Relaxed crystal structures

Mn2SiP3 (Imm2), relaxed in r2SCAN:
{"group": "Imm2", "cell": {"a": 11.706, "b": 3.533, "c": 5.682}, "sites": [["Si", "2a", 0, 0, 0], ["Mn", "4c", 0.3349, 0, 0.0069], ["P", "2b", 0, 0.5, 0.245], ["P", "4c", 0.3403, 0.5, 0.2821]]}

TiMn3P2 (Pmn21), relaxed in r2SCAN:
{"group": "Pmn2_1", "cell": {"a": 3.512, "b": 6.112, "c": 7.12}, "sites": [["Ti", "2a", 0, 0.7915, 0.672], ["Mn", "2a", 0, 0.2853, 0.8297], ["Mn", "2a", 0, 0.8881, 0.0592], ["Mn", "2a", 0, 0.3887, 0.4426], ["P", "2a", 0, 0.5087, 0.1349], ["P", "2a", 0, 0.0082, 0.3671]]}

TiMn3P2 (P21/m), relaxed in r2SCAN:
{"group": "P2_1/m", "cell": {"a": 6.069, "b": 3.526, "c": 7.168, "beta": 90.4}, "sites": [["Ti", "2e", 0.0365, 0.25, 0.6731], ["Mn", "2e", 0.5389, 0.25, 0.8317], ["Mn", "2e", 0.1412, 0.25, 0.0624], ["Mn", "2e", 0.6375, 0.25, 0.4407], ["P", "2e", 0.7563, 0.25, 0.1324], ["P", "2e", 0.2603, 0.25, 0.369]]}

TiMnP (Pnma), relaxed in PBE:
{"group": "Pnma", "cell": {"a": 6.151, "b": 3.471, "c": 7.201}, "sites": [["Ti", "4c", 0.0342, 0.25, 0.672], ["Mn", "4c", 0.1387, 0.25, 0.06], ["P", "4c", 0.7624, 0.25, 0.1325]]}
